Relaxed surfaces of CsLa8Zn4Ge3AsO9 (P21/m)

Miller indices refer to the conventional cell with roughly a = 7.2 Å, b = 4.1 Å, c = 35.3 Å, beta = 93.9°. A slab's termination, or an adsorbate's site, needn't be the most stable one. Unless it was free, the lattice is the bulk crystal's, which may come from another functional.

A (11-5) slab (8 As, 8 Cs, 24 Ge, 64 La, 72 O and 32 Zn atoms), relaxed in r2SCAN with the first 84 atoms held:
208
Lattice="8.2601 0 0 -4.1157 38.922 0 0 0 28.9793" pbc="T T F"
O 1.025 6.213 12.335
O 5.155 6.211 12.336
La 1.032 0.54 12.395
La 5.159 0.541 12.392
O 1.038 28.229 12.445
O 5.189 28.21 12.467
As -1.005 25.059 12.646
Ge -3.084 33.576 12.551
Ge 1.048 33.58 12.55
La -1.019 36.258 12.597
La 3.11 36.26 12.595
Ge 3.092 24.993 12.656
O -1.015 30.345 12.768
O 3.111 30.338 12.769
O 3.09 2.302 12.874
O 7.225 2.308 12.874
Cs 1.005 21.775 12.85
Cs 5.195 21.757 12.897
O -1.045 13.188 12.979
O 3.089 13.195 12.979
As -1.055 18.473 13.102
Ge 3.108 18.54 13.092
La 3.09 7.273 13.152
La 7.219 7.275 13.151
Ge 1.024 9.956 13.197
Ge 5.152 9.953 13.197
O 1.011 15.322 13.28
O 5.162 15.304 13.302
La 1.024 4.071 13.353
La 5.156 4.07 13.355
O -3.085 37.32 13.413
O 1.045 37.321 13.412
Zn 5.132 25.45 13.744
Zn 1.085 25.448 13.798
La -1.002 28.183 13.805
La 3.097 28.169 13.792
O 3.09 5.112 14.18
O 7.22 5.114 14.179
Zn -1.042 10.468 14.275
Zn 3.087 10.47 14.273
La 5.153 13.139 14.326
La 1.02 13.156 14.316
La -1.021 31.93 14.653
La 3.112 31.914 14.663
Zn -3.086 34.602 14.704
Zn 1.045 34.6 14.706
O 1.028 1.033 14.8
O 5.158 1.036 14.799
La 1.035 16.9 15.188
La 5.134 16.887 15.175
Zn -1.001 19.62 15.235
Zn 3.047 19.622 15.182
La 3.091 2.078 15.624
La 7.224 2.077 15.626
O 3.087 7.748 15.568
O 7.217 7.75 15.567
O 3.12 29.747 15.699
O -1.03 29.766 15.677
Ge -1.02 35.117 15.782
Ge 3.108 35.113 15.782
La -3.087 37.795 15.828
La 1.042 37.797 15.827
Ge 1.024 26.53 15.887
As 5.187 26.596 15.877
O -3.083 31.882 16
O 1.043 31.875 16.001
O 1.022 3.839 16.105
O 5.157 3.845 16.106
Cs -1.063 23.312 16.082
Cs 3.127 23.294 16.129
O 1.021 14.732 16.21
O 5.147 14.725 16.211
As 5.136 20.01 16.334
Ge 1.04 20.077 16.324
La 1.022 8.81 16.384
La 5.151 8.812 16.383
Ge -1.045 11.493 16.429
Ge 3.084 11.49 16.429
O 3.094 16.841 16.534
O -1.057 16.859 16.512
La 3.088 5.607 16.587
La 7.216 5.608 16.585
O -1.023 38.858 16.643
O 3.107 38.857 16.644
Zn 1.034 31.299 7.569
Zn -1.05 16.272 8.009
La -1.001 29.005 8.423
La 3.048 29.004 8.421
Zn -3.087 31.819 8.494
Cs 2.97 20.64 8.582
O -3.001 37.025 8.645
O 1.126 36.987 8.629
La 0.985 13.984 8.962
La 5.185 14.016 8.969
Cs -1.036 20.281 9.013
Ge 2.929 32.137 9.083
Ge -0.84 32.151 9.083
Zn 3.122 17.054 9.245
As 0.893 23.521 9.163
La -0.85 38.053 9.308
La 3.242 38.067 9.318
O 3.097 4.75 9.424
O 7.227 4.763 9.427
La -3.017 34.941 9.434
La 1.111 34.881 9.415
O -1.06 27.096 9.515
O 3.081 27.097 9.512
O 5.151 29.048 9.475
O 1.018 28.983 9.553
Ge 5.395 17.068 9.663
As 0.845 17.029 9.764
Ge 5.037 23.381 9.849
O 0.79 0.941 9.939
O 4.975 0.904 9.925
La 1.03 5.811 9.946
La 5.158 5.807 9.947
Ge 3.091 8.404 9.938
Ge 7.218 8.407 9.977
O 1.014 12.08 10.035
O 3.071 14.027 9.977
O 5.155 12.12 10.075
O -1.029 13.999 10.074
O -0.939 35.809 10.238
O 3.192 35.811 10.236
La 3.103 2.71 10.369
La 7.24 2.709 10.368
Zn -1.024 23.888 10.448
Zn 2.84 23.91 10.391
La 1.006 26.623 10.532
La 5.134 26.644 10.542
Zn 1.034 9.016 10.913
Zn 5.145 9.013 10.916
La 3.086 11.628 11.045
O 1.027 3.645 11.073
O 5.145 3.633 11.074
La -1.045 11.622 11.079
Zn -1.023 33.08 11.36
Zn 3.13 33.077 11.358
La -3.084 30.391 11.498
La 1.044 30.42 11.467
O -1.044 38.387 11.596
O 3.083 38.382 11.608
Zn 5.109 18.202 11.801
Zn 1.068 18.185 11.926
La -1.056 15.416 12.007
La 3.094 15.386 12.04
La 1.038 29.683 16.939
La -3.072 29.654 16.972
Zn 3.064 26.885 17.053
Zn -0.977 26.867 17.178
O 1.049 6.688 17.371
O 5.176 6.683 17.383
La 3.088 14.65 17.512
La -1.044 14.679 17.481
Zn 1.002 11.992 17.621
Zn 5.155 11.99 17.619
O 3.102 2.515 17.906
O 7.221 2.503 17.906
La -3.083 33.448 17.9
La 1.046 33.441 17.934
Zn -1.013 36.057 18.064
Zn 3.098 36.054 18.066
La -1.002 18.426 18.438
La 3.126 18.447 18.447
Zn 5.156 21.181 18.531
La 1.007 3.438 18.611
La 5.144 3.438 18.61
Zn 1.292 21.16 18.588
O 0.94 9.258 18.743
O 5.07 9.26 18.742
O -3.099 31.071 18.905
O -1.023 32.95 18.904
O 3.118 32.99 18.944
La 3.089 0.34 19.032
La 7.218 0.337 19.033
O 7.457 5.207 19.04
O 1.061 31.043 19.002
Ge -3.087 36.663 19.002
Ge 1.041 36.666 19.041
O 3.273 5.244 19.055
Ge -0.906 21.689 19.131
As 3.287 28.041 19.216
Ge -1.263 28.002 19.317
O 3.113 16.087 19.426
La 7.149 10.129 19.545
O -1.019 16.022 19.504
O 1.051 17.973 19.467
O 5.192 17.973 19.464
O 1.021 1.385 19.552
O 5.15 1.397 19.555
La 3.021 10.189 19.565
La 0.89 7.003 19.661
La 4.982 7.017 19.672
Zn 1.01 28.015 19.734
As 3.238 21.549 19.816
Ge 1.203 12.933 19.896
Ge 4.972 12.919 19.897
Cs 5.168 24.789 19.967
La -1.053 31.054 20.011
La 3.147 31.085 20.017
O 7.132 8.045 20.335
O 3.006 8.083 20.351
Cs 1.162 24.43 20.397
Zn -1.041 13.251 20.485
La 1.084 16.066 20.559
La 5.132 16.065 20.557
Zn 5.182 28.798 20.97
Zn 3.098 13.771 21.41

A (101) slab (4 As, 4 Cs, 12 Ge, 32 La, 36 O and 16 Zn atoms), relaxed in r2SCAN with the first 62 atoms held:
104
Lattice="4.1332 0 0 0 36.4112 0 0 0 32.4087" pbc="T T F"
La 1.033 11.604 12.433
O 3.1 25.251 12.431
Zn 1.033 20.288 12.591
Ge 3.1 6.067 12.715
O 3.1 33.415 12.692
O 1.033 1.13 12.813
Ge 1.033 28.478 12.789
Zn 3.1 14.257 12.914
O 1.033 9.294 13.074
La 3.1 22.94 13.072
La 3.1 31.104 13.315
La 1.033 34.292 13.686
O 3.1 11.338 13.77
Zn 1.033 6.383 13.864
As 1.033 14.471 14.159
O 1.033 32.003 14.307
La 3.1 9.018 14.387
Cs 3.1 17.712 14.45
O 3.1 35.946 14.475
La 3.1 26.48 14.568
O 1.033 3.473 14.65
Ge 1.033 20.956 14.852
Zn 1.033 29.098 15.094
O 3.1 24.171 15.203
La 1.033 1.183 15.267
La 3.1 4.371 15.641
La 3.1 12.541 15.921
O 1.033 26.189 15.876
Zn 3.1 21.172 15.958
O 1.033 34.351 16.143
Ge 1.033 7.003 16.165
Ge 3.1 29.408 16.244
O 3.1 2.061 16.266
O 3.1 10.222 16.533
Zn 1.033 15.239 16.451
La 1.033 23.871 16.488
La 1.033 32.04 16.768
La 3.1 35.228 17.141
O 1.033 12.24 17.206
Zn 3.1 7.313 17.315
Ge 3.1 15.456 17.556
La 1.033 9.931 17.841
O 3.1 32.938 17.758
O 1.033 0.465 17.934
Cs 1.033 18.699 17.959
La 1.033 27.393 18.021
O 3.1 4.408 18.102
As 3.1 21.941 18.25
Zn 3.1 30.029 18.545
O 1.033 25.073 18.639
La 3.1 2.119 18.722
La 1.033 5.307 19.093
La 1.033 13.471 19.337
O 3.1 27.117 19.335
Zn 1.033 22.154 19.495
Ge 3.1 7.934 19.619
O 3.1 35.281 19.596
O 1.033 2.997 19.717
Ge 1.033 30.344 19.693
Zn 3.1 16.124 19.818
O 1.033 11.161 19.978
La 3.1 24.807 19.976
Zn 1.033 27.287 8.273
Ge 3.1 27.652 9.146
La 3.1 10.648 9.247
Zn 1.033 13.355 9.464
O 1.033 32.514 9.536
O 3.1 8.537 9.931
La 1.033 30.335 9.956
Cs 1.033 17.236 10.219
O 1.033 10.421 10.324
La 3.1 33.454 10.397
Ge 3.1 13.522 10.579
O 3.1 31.086 10.917
La 1.033 8.035 11.018
La 1.033 25.468 11.265
O 1.033 35.056 11.296
O 3.1 2.55 11.49
As 3.1 19.922 11.457
Zn 3.1 28.141 11.562
La 3.1 0.351 12.018
O 1.033 23.446 12.031
La 1.033 3.477 12.196
La 3.1 32.935 20.212
O 3.1 12.965 20.378
La 1.033 36.06 20.39
Zn 1.033 8.27 20.847
O 1.033 33.861 20.919
As 1.033 16.49 20.951
O 3.1 1.356 21.112
La 3.1 10.943 21.144
La 3.1 28.376 21.391
O 1.033 5.325 21.492
Ge 1.033 22.889 21.829
La 1.033 2.957 22.011
O 3.1 25.99 22.085
Cs 3.1 19.175 22.19
La 3.1 6.076 22.452
O 1.033 27.874 22.478
O 3.1 3.897 22.872
Zn 3.1 23.056 22.945
La 1.033 25.763 23.162
Ge 1.033 8.759 23.262
Zn 3.1 9.124 24.136

A (211) slab (8 As, 8 Cs, 24 Ge, 64 La, 72 O and 32 Zn atoms), relaxed in r2SCAN with the first 88 atoms held:
208
Lattice="10.9306 0 0 1.5878 35.4341 0 0 0 28.6593" pbc="T T F"
O 5.856 2.103 12.12
La 2.76 31.131 12.213
O 3.516 0.088 12.32
Zn 8.199 6.915 12.279
Cs 4.285 17.824 12.294
Zn 6.69 20.758 12.286
La 5.855 4.477 12.422
Zn 1.988 14.813 12.418
Zn 11.349 28.688 12.357
O 2.76 33.505 12.516
O 6.655 23.831 12.637
O 8.196 9.904 12.657
O 11.348 31.677 12.738
As 10.533 14.644 12.8
Ge 9.006 28.635 12.805
La 1.171 1.404 12.94
La 8.187 12.284 12.95
La 6.661 26.205 12.947
La 5.857 9.229 13.03
La 4.331 23.151 13.027
La 11.347 34.03 13.037
O 1.17 3.757 13.239
Ge 3.512 6.799 13.171
As 1.985 20.79 13.176
O 5.864 11.603 13.34
O 4.322 25.53 13.319
O 9.758 1.929 13.461
Zn 1.17 6.747 13.62
Zn 10.53 20.621 13.559
La 6.663 30.957 13.555
Zn 5.828 14.676 13.691
Cs 8.233 17.61 13.683
Zn 4.319 28.519 13.697
O 9.003 35.346 13.657
La 9.759 4.303 13.764
O 6.662 33.331 13.857
O 1.172 9.739 14.003
O 10.573 23.632 13.992
Ge 1.977 28.461 14.145
O 4.32 31.504 14.079
Ge 3.53 14.533 14.179
La 5.071 1.235 14.279
La 1.182 12.116 14.318
La 8.211 22.976 14.341
La 10.566 26.014 14.289
La 9.757 9.078 14.371
La 4.321 33.857 14.38
Ge 7.416 6.631 14.514
Ge 5.862 20.559 14.48
O 5.072 3.588 14.58
O 9.751 11.46 14.667
O 8.221 25.353 14.656
O 2.73 1.761 14.802
La 10.565 30.789 14.896
Zn 5.073 6.573 14.962
Cs 1.159 17.482 14.976
Zn 3.564 20.416 14.968
Zn 8.223 28.345 15.04
O 1.978 35.18 15.003
La 2.73 4.135 15.104
Zn 9.793 14.471 15.1
O 10.565 33.163 15.199
O 5.071 9.562 15.34
O 3.529 23.489 15.319
O 8.223 31.335 15.421
As 7.407 14.302 15.483
Ge 5.881 28.293 15.488
La 8.976 1.062 15.622
La 5.061 11.941 15.632
La 3.536 25.863 15.63
La 2.731 8.887 15.712
La 1.206 22.809 15.709
La 8.222 33.688 15.719
O 8.975 3.415 15.921
Ge 0.386 6.457 15.854
As 9.79 20.448 15.859
O 2.738 11.261 16.023
O 1.196 25.188 16.002
O 6.633 1.587 16.143
Zn 7.404 20.279 16.242
La 3.537 30.615 16.238
Zn 8.975 6.404 16.302
O 5.877 35.004 16.339
La 6.633 3.961 16.446
Zn 2.703 14.334 16.373
Cs 5.107 17.268 16.365
Zn 12.124 28.177 16.38
O 3.536 32.989 16.539
Ge 7.721 29.203 8.403
La 1.783 31.783 8.366
Zn 10.039 29.098 8.457
Ge 1.431 21.435 8.67
O 1.954 33.983 8.659
O 5.905 24.319 8.822
Cs 7.023 18.704 8.994
La 5.849 26.586 9.019
O 10.71 32.296 9.036
La 3.691 23.619 9.191
La 10.599 34.587 9.444
O 3.736 25.93 9.538
Zn 3.425 28.959 9.576
Cs 11.501 17.681 9.656
La 5.826 31.523 9.66
Zn 10.38 20.985 9.769
As 2.435 14.694 9.926
Ge 11.996 28.974 9.91
Zn 4.686 15.058 9.974
O 3.424 31.978 10.048
O 5.696 33.793 9.961
O 7.009 0.321 10.121
Ge 6.854 7.278 10.221
O 11.327 10.236 10.167
La 11.272 12.462 10.412
La 7.43 23.464 10.376
O 9.616 24.261 10.382
La 9.718 26.48 10.434
La 3.421 34.359 10.422
La 9.112 9.517 10.521
As 5.099 21.247 10.5
La 4.25 1.685 10.578
Zn 2.611 20.888 10.732
O 7.37 25.961 10.685
O 1.988 2.155 10.862
O 4.114 3.903 10.888
O 9.155 11.835 10.887
Zn 7.491 28.86 10.864
La 9.762 31.252 10.911
Zn 4.663 7.068 10.96
O 10.301 0.045 11.158
La 1.98 4.539 11.191
Zn 8.849 15.02 11.175
Ge 6.559 15.087 11.322
O 9.726 33.518 11.339
O 2.754 23.973 11.363
Ge 5.081 28.878 11.368
O 7.354 31.801 11.372
La 2.767 26.352 11.613
Ge 10.626 6.955 11.698
La 1.926 9.365 11.715
O 4.108 10.141 11.731
Ge 8.999 20.737 11.714
La 11.341 23.351 11.662
La 7.449 34.181 11.659
La 8.129 1.594 11.845
La 4.197 12.358 11.801
O 11.366 25.768 12.005
O 1.853 11.828 12.068
O 8.061 3.84 12.293
O 12.262 31.252 16.366
O 7.54 23.264 16.591
O 8.957 9.324 16.654
La 12.195 33.498 16.815
Ge 11.324 14.356 16.945
La 5.196 22.734 16.859
O 5.285 24.951 16.928
La 7.466 25.727 16.944
La 1.944 0.911 17.001
La 6.625 8.74 17.046
La 8.982 11.741 16.997
Ge 9.697 28.137 16.961
O 10.598 1.574 17.32
O 2.038 3.291 17.288
Ge 4.311 6.214 17.291
O 6.638 11.119 17.296
Ge 2.834 20.005 17.337
Zn 11.474 20.072 17.484
La 7.413 30.553 17.468
O 10.022 35.047 17.501
La 10.561 3.84 17.748
Zn 4.729 28.024 17.699
Zn 1.902 6.232 17.796
O 11.168 23.257 17.773
O 5.279 31.189 17.772
O 7.404 32.937 17.797
Zn 6.782 14.204 17.928
O 2.023 9.131 17.974
La 11.211 25.575 18.138
La 5.143 33.407 18.081
La 5.972 0.733 18.237
La 10.605 8.612 18.225
As 4.294 13.845 18.159
La 9.051 22.63 18.247
O 10.708 10.831 18.277
La 1.963 11.628 18.284
Ge 2.538 27.814 18.439
O 8.996 24.856 18.492
O 2.383 34.771 18.538
O 5.969 3.114 18.611
O 3.697 1.299 18.698
Ge 8.327 6.118 18.75
Zn 4.707 20.034 18.686
As 6.957 20.398 18.733
Zn 9.943 14.107 18.89
La 3.567 3.569 18.999
Cs 8.823 17.411 19.004
Zn 5.967 6.133 19.083
O 5.656 9.162 19.122
La 9.725 0.505 19.215
La 5.702 11.473 19.468
O 9.613 2.796 19.624
La 3.544 8.506 19.64
Cs 2.37 16.388 19.666
O 3.488 10.773 19.838
O 7.439 1.109 20
Ge 7.962 13.657 19.989
Zn 10.284 5.994 20.203
La 7.61 3.309 20.293
Ge 1.672 5.889 20.256
